Relaxed surfaces of Ca6Ga2O (P21/c)

Miller indices refer to the conventional cell with roughly a = 6.8 Å, b = 7.3 Å, c = 11.9 Å, beta = 123.9°. A slab's termination, or an adsorbate's site, needn't be the most stable one. Unless it was free, the lattice is the bulk crystal's, which may come from another functional.

A (010) slab (24 Ca, 8 Ga and 4 O atoms, net moment 0.4 μB), relaxed in r2SCAN:
36
Lattice="6.8974 0 0 -0.0455 9.754 0 0 0 28.7393" pbc="T T F"
Ca 6.351 0.07 7.745
Ca 5.628 4.747 7.957
Ca 2.919 2.622 8.764
Ca 3.493 7.14 9.007
O 3.515 4.795 9.114
Ga 6.443 7.352 9.44
Ga 6.754 2.433 9.499
Ca 1.438 5.117 10.411
Ca 1.339 9.507 10.725
Ca 4.977 0.324 11.133
Ca 4.71 4.546 11.099
Ga 3.249 7.306 12.192
Ca 0.451 2.355 12.568
Ca 6.346 7.414 12.638
O 6.896 0.028 12.656
Ga 3.5 2.391 12.973
Ca 1.878 9.379 14.017
Ca 2.058 5.237 14.153
Ca 5.529 0.36 14.586
Ca 5.349 4.502 14.723
Ga 0.029 7.268 15.766
Ca 2.92 2.537 16.102
O 3.425 4.905 16.083
Ca 3.877 7.232 16.171
Ga 6.72 2.429 16.547
Ca 1.505 5.201 17.606
Ca 1.239 9.423 17.64
Ca 4.811 4.63 18.014
Ca 4.909 0.24 18.329
Ga 3.283 7.31 19.24
Ga 3.017 2.475 19.299
O 0.044 9.672 19.625
Ca 0.067 2.263 19.732
Ca 6.345 7.499 19.975
Ca 2.156 9.624 20.782
Ca 2.88 4.947 20.994

A (11-3) slab (48 Ca, 16 Ga and 8 O atoms, net moment 6.4 μB), relaxed in r2SCAN with the first 28 atoms held:
72
Lattice="9.8749 0 0 0.2078 13.9012 0 0 0 28.5586" pbc="T T F"
Ca 2.703 3.506 11.969
Ga 2.459 6.768 12.326
Ga 7.259 6.868 12.426
O 5.057 3.517 12.548
O 5.161 10.467 12.548
Ca 2.804 11.046 12.539
Ca 7.518 9.889 12.556
Ga 2.856 0.166 12.669
Ga 7.655 0.266 12.769
Ca 7.412 3.527 13.126
Ca 4.708 5.492 13.915
Ca 5.632 12.422 13.904
Ca 0.443 1.396 14.023
Ca 0.691 8.447 14.122
Ca 4.606 2.104 14.437
Ca 4.853 9.154 14.535
Ca 0.588 5.059 14.644
Ca 9.748 12.03 14.655
Ca 7.76 7.023 15.432
Ga 7.517 10.285 15.79
Ga 2.441 10.385 15.89
O 0.136 0.083 16.011
Ca 7.653 0.662 16.003
O 0.24 7.034 16.011
Ca 2.701 13.406 16.019
Ga 7.913 3.683 16.132
Ga 2.838 3.783 16.232
Ca 2.594 7.044 16.59
Ca 4.974 3.255 7.643
Ca 5.198 10.302 7.699
Ca 9.773 4.452 7.916
Ca 0.343 11.51 7.945
Ca 7.703 0.116 8.55
Ca 7.78 7.29 8.909
Ga 2.442 3.266 9.086
Ca 2.422 6.345 9.06
O 9.971 6.555 9.114
O 10.065 13.595 9.16
Ga 7.424 3.279 9.327
Ga 7.747 10.382 9.337
Ca 2.546 13.873 9.265
Ga 2.827 10.705 9.455
Ca 0.563 8.752 10.32
Ca 9.772 1.781 10.453
Ca 5.431 5.026 10.725
Ca 5.494 11.958 10.7
Ca 5.346 1.655 11.094
Ca 9.642 5.489 11.115
Ca 4.744 8.641 11.055
Ca 9.692 12.379 11.054
Ca 5.53 5.062 17.444
Ca 0.553 1.909 17.504
Ca 9.826 8.895 17.464
Ca 5.687 12.073 17.504
Ca 9.741 5.525 17.834
Ca 9.885 12.494 17.858
Ca 5.399 8.769 18.106
Ca 4.734 1.798 18.239
Ga 2.678 13.747 19.104
Ga 7.425 0.169 19.221
Ga 7.748 7.271 19.232
Ca 2.958 10.579 19.294
O 5.2 3.996 19.445
O 5.314 10.857 19.399
Ca 2.875 4.205 19.498
Ga 2.855 7.284 19.473
Ca 7.392 3.261 19.649
Ca 7.469 10.435 20.009
Ca 5.399 6.099 20.643
Ca 5.162 12.942 20.614
Ca 0.098 0.249 20.86
Ca 0.323 7.296 20.915

A (11-1) slab (36 Ca, 12 Ga and 6 O atoms, net moment 2.4 μB), relaxed in r2SCAN with the first 24 atoms held:
54
Lattice="9.7541 0 0 0.0322 9.8749 0 0 0 29.7497" pbc="T T F"
Ca 7.261 9.44 12.306
Ca 2.367 4.358 12.446
Ca 0.443 7.171 12.358
Ca 4.505 7.399 12.368
O 0.032 4.818 12.773
O 4.925 9.755 12.773
Ca 7.451 5.277 13.099
Ca 2.558 0.195 13.239
Ca 5.314 2.236 13.177
Ca 9.375 2.464 13.187
Ga 2.487 7.408 14.926
Ga 2.471 2.608 15.067
Ca 0.453 5.165 15.138
Ca 5.337 9.283 15.115
Ca 9.398 9.288 15.343
Ga 7.348 1.97 15.414
Ca 4.514 5.17 15.366
Ga 7.364 7.045 15.555
Ca 7.261 4.382 17.242
Ca 0.443 2.114 17.294
Ca 4.505 2.342 17.304
Ca 2.4 9.176 17.382
O 4.925 4.698 17.709
O 0.064 9.635 17.709
Ca 2.012 0.438 7.782
Ca 7.686 1.038 8.093
O 9.63 0.067 8.169
O 4.617 5.384 8.169
Ca 5.236 7.372 8.315
Ca 2.579 5.106 8.387
Ca 9.4 7.766 8.491
Ca 5.535 4.242 9.735
Ga 2.436 7.961 9.997
Ga 2.455 2.569 10.151
Ca 4.62 0.424 10.403
Ca 0.27 0.53 10.392
Ca 9.321 4.386 10.372
Ga 7.344 7.004 10.544
Ga 7.367 2.163 10.858
Ca 7.453 0.092 17.877
Ca 2.586 5.153 18.138
Ca 9.424 7.252 18.201
Ca 5.426 7.056 18.259
Ga 2.305 2.57 19.565
Ca 0.497 0.195 20.018
Ga 7.025 1.898 19.992
Ga 2.772 7.617 19.962
Ca 5.128 4.17 20.061
Ca 4.195 0.494 20.537
Ca 9.217 3.803 20.482
Ga 7.546 6.585 20.594
Ca 0.616 7.001 21.872
Ca 7.452 9.473 21.89
Ca 4.803 7.096 22.065

A (21-2) slab (48 Ca, 16 Ga and 8 O atoms, net moment 5.7 μB), relaxed in r2SCAN with the first 27 atoms held:
72
Lattice="9.7541 0 0 0.0322 15.7268 0 0 0 27.1546" pbc="T T F"
O 0.032 3.025 11.354
Ga 7.364 10.617 11.596
Ca 0.443 5.39 11.699
Ca 7.451 3.358 11.808
Ca 4.505 5.603 11.78
Ca 5.337 12.881 11.88
Ca 9.398 12.813 12.099
Ca 7.261 7.56 12.361
Ga 2.471 0.207 12.839
O 4.925 7.713 12.904
Ga 7.38 15.219 12.968
Ca 2.59 7.866 13.446
Ca 0.453 2.613 13.709
Ca 4.514 2.545 13.927
Ca 5.346 9.823 14.027
Ca 2.4 12.067 13.999
Ca 9.407 10.036 14.109
Ga 2.487 4.808 14.211
O 0.064 12.401 14.453
Ga 7.364 4.267 14.695
Ca 0.476 14.765 14.798
Ca 7.483 12.734 14.907
Ca 4.537 14.979 14.879
Ca 5.337 6.53 14.98
Ca 9.398 6.462 15.198
Ca 7.261 1.209 15.461
Ga 2.503 9.583 15.938
Ca 0.171 15.55 7.5
Ca 4.85 15.307 7.731
Ca 5.126 6.732 8.012
Ca 9.515 6.923 8.112
Ca 2.326 8.976 8.132
O 0.046 9.23 8.522
Ga 2.495 1.169 8.736
Ca 5.224 3.213 8.733
Ca 0.43 11.596 8.716
Ga 7.376 1.071 8.815
Ca 7.482 9.522 8.797
Ca 4.523 11.849 8.773
Ca 9.502 3.319 8.989
Ga 2.454 6.189 9.504
Ca 7.322 13.822 9.482
Ga 7.309 5.902 9.83
O 4.976 13.935 9.75
Ca 2.582 14.215 10.293
Ca 0.39 8.964 10.798
Ca 4.586 8.917 10.861
Ca 5.214 0.428 10.974
Ca 9.506 0.648 11.04
Ca 2.402 2.841 11.077
Ga 2.491 11.124 11.06
O 4.856 1.39 15.919
Ca 2.536 1.589 16.22
Ga 7.408 9.284 16.403
Ca 4.634 11.935 16.732
Ca 0.418 12.02 16.815
Ga 2.614 14.077 17.097
Ca 5.367 3.298 17.215
Ca 2.31 5.623 17.198
O 9.756 6.195 17.45
Ca 9.381 3.619 17.506
Ga 7.733 14.33 17.517
Ca 7.54 6.552 17.85
Ca 0.439 8.534 17.819
Ca 4.612 8.926 17.987
Ca 4.818 0.09 18.217
Ga 7.765 0.98 18.33
Ga 2.559 2.767 18.779
O 4.895 11.015 18.784
Ca 7.098 11.324 18.789
Ca 0.784 15.632 18.855
Ca 2.963 11.832 19.407

A (10-1) slab (24 Ca, 8 Ga and 4 O atoms, net moment 1 μB), relaxed in r2SCAN with the first 14 atoms held:
36
Lattice="7.0668 0 0 0 9.7541 0 0 0 28.3928" pbc="T T F"
Ca 3.433 7.228 11.918
Ga 6.717 2.455 12.373
O 3.533 4.893 12.472
Ga 0.35 7.332 12.571
Ca 3.634 2.558 13.026
Ca 5.507 5.304 13.819
Ca 5.664 9.366 13.985
Ca 2.13 5.314 14.407
Ca 1.974 9.375 14.574
Ca 0.101 2.367 15.366
Ga 3.883 7.348 15.822
O 0 0.032 15.921
Ga 3.184 2.471 16.02
Ca 6.966 7.451 16.475
Ca 2.981 4.81 7.542
Ca 2.227 9.635 7.812
Ca 7.033 2.271 8.627
O 0.17 0.006 9.081
Ga 3.477 7.25 9.064
Ga 3.145 2.394 9.245
Ca 7.04 7.436 9.265
Ca 5.099 0.231 10.224
Ca 4.939 4.528 10.557
Ca 1.389 0.327 11.03
Ca 1.575 4.561 11.077
Ca 5.108 0.364 17.316
Ca 4.923 4.598 17.362
Ca 1.405 0.397 17.836
Ca 1.565 4.694 18.169
Ga 6.679 2.532 19.147
Ca 3.507 7.243 19.128
O 3.703 4.919 19.311
Ga 7.01 7.43 19.329
Ca 3.5 2.654 19.765
Ca 5.76 5.045 20.58
Ca 6.514 0.115 20.85

A (12-1) slab (48 Ca, 16 Ga and 8 O atoms, net moment 8.4 μB), relaxed in r2SCAN with the first 28 atoms held:
72
Lattice="9.7541 0 0 0.0644 15.4994 0 0 0 27.4963" pbc="T T F"
Ca 5.337 11.118 11.617
Ca 9.398 11.195 11.832
Ca 7.228 1.011 12.048
Ca 5.314 3.821 12.024
Ca 9.375 4.04 11.961
Ga 2.487 9.28 12.034
O 4.893 1.458 12.39
Ca 2.558 1.906 12.733
Ga 7.364 9.137 12.747
Ca 0.476 14.376 12.82
Ca 4.537 14.596 12.757
Ca 0.453 7.221 12.949
Ca 4.514 7.298 13.164
Ga 2.471 4.775 13.697
Ca 2.4 11.738 13.8
O 0.064 12.277 13.963
Ca 7.483 12.817 14.126
Ga 7.348 4.28 14.229
Ca 5.304 1.757 14.761
Ca 9.366 1.834 14.976
Ca 9.407 10.179 15.106
Ca 7.261 7.149 15.193
Ca 5.346 9.959 15.169
Ga 2.519 15.418 15.179
O 4.925 7.597 15.535
Ca 4.505 5.235 15.902
Ca 2.59 8.045 15.877
Ca 0.443 5.015 15.965
Ca 2.046 0.365 7.527
Ca 7.63 0.935 7.722
O 9.658 0.15 8.01
Ga 7.172 7.357 8.234
Ca 5.247 4.7 8.319
Ca 9.403 4.92 8.601
Ca 7.135 10.421 8.779
Ca 9.47 13.632 8.936
Ca 5.24 13.281 8.977
Ga 2.46 3.239 9.107
O 4.938 10.9 9.363
Ca 4.512 8.532 9.54
Ca 0.25 8.225 9.729
Ca 2.623 11.319 9.678
Ga 7.329 3.089 9.81
Ca 0.307 1.296 9.949
Ca 4.58 1.24 9.986
Ga 2.534 14.251 10.377
Ca 2.358 5.635 10.784
O 9.779 6.171 10.847
Ca 7.405 6.568 11.062
Ga 7.358 13.653 11.107
Ga 7.425 15.286 16.028
Ca 0.554 13.35 16.08
Ca 4.524 13.523 16.257
Ga 2.637 10.948 16.741
Ca 2.442 2.427 16.848
O 0.07 2.782 17.086
Ca 7.467 3.04 17.084
Ga 7.462 10.211 17.586
Ca 5.204 7.853 17.927
Ga 7.194 5.606 18.142
Ga 2.424 5.97 18.102
Ca 9.677 0.674 18.167
Ca 7.311 13.185 18.203
Ca 9.344 7.643 18.258
Ca 5.359 0.449 18.532
O 4.984 13.615 18.558
Ca 0.556 11.041 18.843
Ca 4.678 11.332 18.881
Ca 0.388 3.955 19.196
Ca 2.794 14.095 19.223
Ca 4.542 4.225 19.474
Ga 2.702 1.638 19.682

A (21-1) slab (48 Ca, 16 Ga and 8 O atoms, net moment 7.7 μB), relaxed in r2SCAN with the first 31 atoms held:
72
Lattice="12.0451 0 0 -3.7268 13.3469 0 0 0 26.5059" pbc="T T F"
Ga 2.005 11.255 10.813
Ca 10.58 1.69 10.869
Ca 10.239 5.077 11.046
Ca 8.258 11.611 11.13
O 0.026 3.548 11.321
O -1.837 10.222 11.321
Ca 0.113 8.832 11.512
Ca 1.858 2.019 11.596
Ca 1.517 5.406 11.773
Ga 6.365 9.188 11.829
Ca 4.681 12.18 11.907
Ga 7.818 2.03 12.122
Ca 6.887 6.201 12.175
Ca -0.673 11.983 12.518
Ca 4.898 3.561 13.081
Ca 9.383 9.343 13.425
Ga 0.133 0.167 13.477
Ca -0.457 3.364 13.693
Ga 9.904 6.356 13.77
Ca 2.707 10.138 13.827
Ca 6.093 0.178 14.003
Ca 4.112 6.712 14.087
O 6.062 5.322 14.278
O 4.198 11.996 14.278
Ca 8.012 3.933 14.47
Ca 6.03 10.467 14.554
Ca 9.416 0.507 14.73
Ga 2.219 4.289 14.787
Ca 0.535 7.28 14.864
Ca 2.741 1.302 15.132
Ga -0.055 10.477 15.079
Ca 9.922 5.813 7.505
Ca 11.438 0.021 7.6
Ca 4.008 2.625 8.043
Ca 7.596 0.568 8.127
Ga 9.762 2.773 8.142
Ca 2.823 6.368 8.097
Ga 7.883 10.271 8.2
Ca 1.924 9.485 8.332
O 5.927 1.825 8.645
O 3.934 8.367 8.594
Ca 6.054 7.293 8.656
Ca 0.515 3.638 8.937
Ca 5.072 10.397 8.962
Ga 1.857 0.664 9.109
Ga 0.095 7.024 9.165
Ca -1.127 11.136 9.188
Ca 7.059 3.602 9.483
Ca 9.108 8.41 10.193
Ga 4.252 4.883 10.332
Ca 5.186 0.81 10.491
Ca 3.63 8.149 10.886
Ca 7.237 7.093 15.522
Ca -2.962 12.017 16.084
Ca 5.267 4.368 16.292
Ga 5.774 1.359 16.618
Ga 4.377 8.325 16.69
Ca 3.695 11.897 16.694
Ca -1.223 5.214 16.767
O 0.209 7.115 17.126
Ca -1.75 8.457 17.077
O 2.161 0.612 17.223
Ca 0.181 1.701 17.403
Ca 2.093 5.703 17.431
Ca 0.118 12.411 17.386
Ga 6.433 12.904 17.458
Ca 1.559 8.98 17.574
Ga 8.016 5.197 17.677
Ca 8.251 2.14 18.08
Ca 6.563 10.045 18.164
Ca 3.428 2.238 18.329
Ca 5.599 6.521 18.94

A (120) slab (48 Ca, 16 Ga and 8 O atoms, net moment 5.7 μB), relaxed in r2SCAN with the first 29 atoms held:
72
Lattice="11.9201 0 0 3.9907 13.3177 0 0 0 26.8758" pbc="T T F"
Ga 2.059 6.243 10.974
Ca 7.725 6.877 11.077
Ca 9.174 9.982 11.246
O 7.955 1.034 11.469
O 9.951 7.693 11.469
Ca 10.727 5.404 11.692
Ca 12.176 8.508 11.861
Ca 10.181 1.743 12.031
Ga 5.922 9.143 11.964
Ca 6.43 12.391 12.082
Ca 4.767 5.018 12.308
Ca 12.39 12.172 12.433
Ga 3.927 2.113 12.557
Ga 8.019 4.739 13.376
Ca 3.547 7.998 13.5
Ca 7.179 1.834 13.625
Ca 1.765 5.109 13.902
Ca 9.507 7.778 13.851
Ga 10.014 11.027 13.969
Ca 3.761 11.661 14.072
Ca 1.219 1.448 14.241
O 3.991 5.818 14.464
O 5.986 12.477 14.464
Ca 6.763 10.188 14.686
Ca 8.211 13.292 14.856
Ga 9.887 0.609 14.959
Ca 6.216 6.527 15.026
Ca 10.395 3.858 15.077
Ca 12.723 9.802 15.303
Ca 7.764 3.675 7.175
Ca 15.275 11.661 7.767
Ca 9.857 11.767 7.755
Ga 5.889 1.527 8.194
Ca 11.627 2.12 8.152
Ca 13.661 8.722 8.229
Ca 12.893 5.104 8.384
Ca 2.762 0.732 8.527
O 1.878 2.957 8.62
O 3.841 9.604 8.704
Ca 4.057 3.797 8.79
Ca 10.278 7.605 9.048
Ga 9.922 4.366 9.076
Ca 6.144 10.287 9.081
Ca 8.638 0.333 9.285
Ca 4.457 7.474 9.582
Ga 11.889 10.649 9.631
Ga 4.055 13.276 10.27
Ca 7.412 3.238 10.588
Ca 3.187 10.392 10.795
Ca 5.691 0.281 10.942
Ca 1.539 2.922 10.922
Ca 4.47 3.614 15.503
Ga 11.918 6.86 15.697
Ga 4.059 9.564 16.302
Ca 11.524 12.794 16.456
Ca 3.249 6.62 16.669
Ca 5.505 12.522 16.894
Ca 9.724 10.116 16.976
Ga 2.002 2.387 17.084
Ca 7.868 3.186 17.126
O 10.088 3.899 17.358
Ca 9.207 6.193 17.384
O 12.056 10.556 17.366
Ga 4.011 0.859 17.645
Ca 10.845 1.692 17.662
Ca 12.248 4.684 17.806
Ga 6.059 5.466 17.777
Ca 14.178 11.319 17.926
Ca 6.009 8.443 18.243
Ca 12.398 8.461 18.286
Ga 6.18 1.281 18.536
Ca 4.139 3.588 19.105

A (22-3) slab (60 Ca, 20 Ga and 10 O atoms, net moment 3.1 μB), relaxed in r2SCAN with the first 32 atoms held:
90
Lattice="9.8749 0 0 -4.8812 20.1389 0 0 0 26.7527" pbc="T T F"
Ca 5.406 0.239 11.297
Ca -2.495 10.393 11.597
Ga -2.025 18.431 11.862
Ca 2.461 5.454 12
Ca 4.574 8.497 11.985
Ga 2.774 18.465 11.999
Ca 0.543 16.385 12.071
O 0.104 5.954 12.291
Ca 4.659 15.662 12.512
Ca 5.509 3.411 12.597
Ca 7.622 6.454 12.583
Ga 2.427 13.582 12.584
Ga -2.648 13.616 12.721
Ca 2.703 1.515 12.986
Ca -0.204 3.804 13.317
Ca 4.677 11.669 13.286
O 5.057 1.226 13.487
Ca 0.557 10.922 13.687
Ca -4.438 18.787 13.657
Ca 7.412 0.936 13.988
Ga -1.994 8.975 14.252
Ga 2.806 9.009 14.39
Ca -2.388 16.137 14.391
Ca -0.276 19.179 14.376
Ca 0.574 6.928 14.461
O 5.129 16.636 14.682
Ca 4.691 6.206 14.903
Ga 2.459 4.125 14.975
Ca 0.659 14.094 14.988
Ca 2.772 17.136 14.973
Ga 7.259 4.159 15.112
Ca -2.147 12.198 15.376
Ca -1.59 13.288 7.439
O 4.667 4.638 7.895
Ca 2.7 5.283 7.937
Ca 0.682 8.735 7.939
Ca 0.049 2.181 8.221
Ca 4.812 2.664 8.547
Ca 7.511 0.039 8.631
Ga 0.677 11.745 8.557
Ca 5.295 9.551 8.813
Ga -1.582 10.582 8.807
Ca 0.183 17.314 8.793
O 4.88 20.09 8.988
Ca 5.868 5.843 9.168
Ca -2.628 19.984 9.324
Ca 2.103 14.539 9.424
Ga 7.906 8.09 9.558
Ga 2.885 7.724 9.654
Ca 4.595 17.841 9.667
Ca -0.319 5.252 10.046
O 0.062 15.486 10.087
Ga 2.105 2.875 10.243
Ca 5.571 12.826 10.219
Ga 7.442 2.881 10.254
Ca -2.26 15.824 10.392
Ca 2.692 10.931 10.658
Ca -0.309 13.26 11.03
Ca 9.521 0.846 11.141
O 5.013 10.688 11.065
Ca 0.45 8.206 11.436
Ca 4.769 2.289 15.629
Ca 4.777 14.402 15.555
Ca 0.608 1.538 15.842
Ca 5.541 9.328 15.933
O 0.232 11.907 15.898
Ca 2.543 11.668 16.303
Ca 7.491 6.771 16.599
Ca -0.331 9.78 16.757
Ga -2.138 19.68 16.789
Ga 3.048 19.673 16.771
O 5.165 7.103 16.891
Ca 5.613 17.352 16.938
Ca 0.646 4.723 17.297
Ga -2.614 14.55 17.357
Ga 2.324 14.947 17.352
Ca -0.528 16.705 17.541
Ca 3.145 8.067 17.563
Ca 7.871 2.61 17.653
O 0.352 2.455 17.976
Ca 5.039 5.26 18.174
Ga 6.86 12.079 18.18
Ca -0.043 13.079 18.181
Ca 2.625 2.379 18.295
Ca 0.46 20.053 18.337
Ga 4.605 10.916 18.369
Ca 0.179 0.227 18.782
Ca 4.603 13.943 19.026
Ca 2.706 17.364 18.998
Ca 6.862 9.374 19.531

A (22-3) slab (60 Ca, 20 Ga and 10 O atoms, net moment 4 μB), relaxed in r2SCAN with the first 32 atoms held:
90
Lattice="9.8749 0 0 -4.8812 20.1389 0 0 0 26.7527" pbc="T T F"
Ca 5.406 0.239 11.297
Ca -2.495 10.393 11.597
Ga -2.025 18.431 11.862
Ca 2.461 5.454 12
Ca 4.574 8.497 11.985
Ga 2.774 18.465 11.999
Ca 0.543 16.385 12.071
O 0.104 5.954 12.291
Ca 4.659 15.662 12.512
Ca 5.509 3.411 12.597
Ca 7.622 6.454 12.583
Ga 2.427 13.582 12.584
Ga -2.648 13.616 12.721
Ca 2.703 1.515 12.986
Ca -0.204 3.804 13.317
Ca 4.677 11.669 13.286
O 5.057 1.226 13.487
Ca 0.557 10.922 13.687
Ca -4.438 18.787 13.657
Ca 7.412 0.936 13.988
Ga -1.994 8.975 14.252
Ga 2.806 9.009 14.39
Ca -2.388 16.137 14.391
Ca -0.276 19.179 14.376
Ca 0.574 6.928 14.461
O 5.129 16.636 14.682
Ca 4.691 6.206 14.903
Ga 2.459 4.125 14.975
Ca 0.659 14.094 14.988
Ca 2.772 17.136 14.973
Ga 7.259 4.159 15.112
Ca -2.147 12.198 15.376
Ca -1.812 13.019 7.433
O 4.674 4.614 7.898
Ca 2.709 5.264 7.946
Ca 0.748 8.72 7.911
Ca 0.07 2.182 8.215
Ca 7.518 0.079 8.544
Ga 0.655 11.765 8.506
Ca 4.811 2.64 8.554
Ca 5.315 9.57 8.812
Ga -1.504 10.46 8.867
Ca 0.258 17.447 8.899
O 4.876 20.098 8.976
Ca 5.871 5.823 9.17
Ca -2.629 19.964 9.317
Ca 2.089 14.557 9.388
Ga -1.945 8.044 9.565
Ca 4.553 17.845 9.634
Ga 2.914 7.713 9.653
Ca -0.318 5.239 10.054
O 0.075 15.521 10.058
Ga 2.103 2.876 10.246
Ga 7.447 2.897 10.273
Ca 5.533 12.842 10.253
Ca -2.252 15.844 10.324
Ca 2.689 10.934 10.626
Ca -0.323 13.269 10.991
Ca 9.511 0.838 11.128
O 5.013 10.686 11.067
Ca 0.459 8.202 11.425
Ca 4.77 2.285 15.627
Ca 4.772 14.398 15.551
Ca 0.599 1.546 15.843
Ca 5.544 9.326 15.928
O 0.232 11.908 15.877
Ca 2.546 11.669 16.334
Ca 7.494 6.778 16.602
Ca -0.323 9.789 16.77
Ga -2.14 19.7 16.794
Ga 3.028 19.683 16.775
O 5.163 7.109 16.89
Ca 5.62 17.349 16.941
Ca 0.646 4.734 17.296
Ga -2.603 14.545 17.339
Ga 2.337 14.929 17.337
Ca -0.504 16.702 17.519
Ca 3.145 8.089 17.577
Ca 7.873 2.611 17.654
O 0.344 2.465 17.974
Ca 5.028 5.28 18.182
Ga 6.915 12.059 18.21
Ca -0.024 13.072 18.188
Ca 2.609 2.387 18.29
Ca 0.45 20.041 18.348
Ga 4.668 10.891 18.362
Ca 0.173 0.218 18.784
Ca 4.62 13.915 19.007
Ca 2.71 17.335 18.981
Ca 6.916 9.355 19.539

A (001) slab (48 Ca, 16 Ga and 8 O atoms, net moment 2.8 μB), relaxed in r2SCAN:
72
Lattice="7.0668 0 0 0 13.7948 0 0 0 34.5281" pbc="T T F"
Ca 1.415 4.945 7.476
Ca 4.909 5.921 7.593
O 6.857 13.533 7.888
Ca 1.225 12.044 8.222
Ca 4.983 12.704 8.244
Ca 0.255 1.426 9.09
Ga 6.591 4.435 9.673
Ga 2.936 6.333 9.723
Ca 0.238 7.609 9.661
Ca 3.746 3.095 9.868
Ca 3.633 9.496 9.987
Ga 2.965 0.112 10.111
Ga 6.554 10.385 10.14
Ca 1.529 11.658 11.919
Ca 4.837 12.318 11.909
Ca 1.518 4.755 12.001
Ca 4.834 5.56 11.975
O 3.585 3.496 12.31
O 3.48 10.319 12.381
Ca 2.228 1.503 12.724
Ca 5.548 2.168 12.652
Ca 2.078 8.445 12.896
Ca 5.523 9.106 12.867
Ga 0.426 3.243 14.743
Ca 3.48 3.96 14.685
Ca 3.401 10.974 14.725
Ga 3.991 0.159 14.768
Ga 3.904 6.969 14.791
Ca 6.933 6.236 14.942
Ga 0.39 10.287 14.884
Ca 6.975 13.246 14.932
Ca 2.052 1.255 16.833
Ca 5.721 1.944 16.847
Ca 5.681 8.807 16.816
Ca 1.971 8.17 16.858
O 7.04 6.817 17.255
O 0.027 13.784 17.273
Ca 1.346 4.863 17.681
Ca 5.015 5.552 17.695
Ca 1.385 11.795 17.712
Ca 5.096 12.431 17.67
Ca 0.134 0.571 19.586
Ca 0.092 7.355 19.596
Ga 6.677 10.314 19.644
Ga 3.163 13.633 19.737
Ca 3.587 2.847 19.843
Ga 6.641 3.563 19.785
Ga 3.075 6.647 19.761
Ca 3.666 9.627 19.803
Ca 4.989 12.156 21.632
Ca 1.544 11.495 21.661
Ca 4.839 5.303 21.804
Ca 1.519 4.639 21.876
O 3.587 10.282 22.147
O 3.482 3.31 22.219
Ca 5.549 2.051 22.527
Ca 2.233 1.246 22.553
Ca 2.23 8.283 22.619
Ca 5.538 8.943 22.609
Ga 4.102 6.694 24.417
Ga 0.513 10.216 24.388
Ca 3.434 11.106 24.541
Ca 3.321 3.712 24.66
Ga 4.131 0.473 24.805
Ga 0.476 2.372 24.855
Ca 6.829 12.992 24.868
Ca 6.812 5.38 25.438
Ca 2.084 7.897 26.284
Ca 5.841 8.558 26.306
O 0.21 7.068 26.64
Ca 2.158 0.886 26.935
Ca 5.652 1.862 27.052
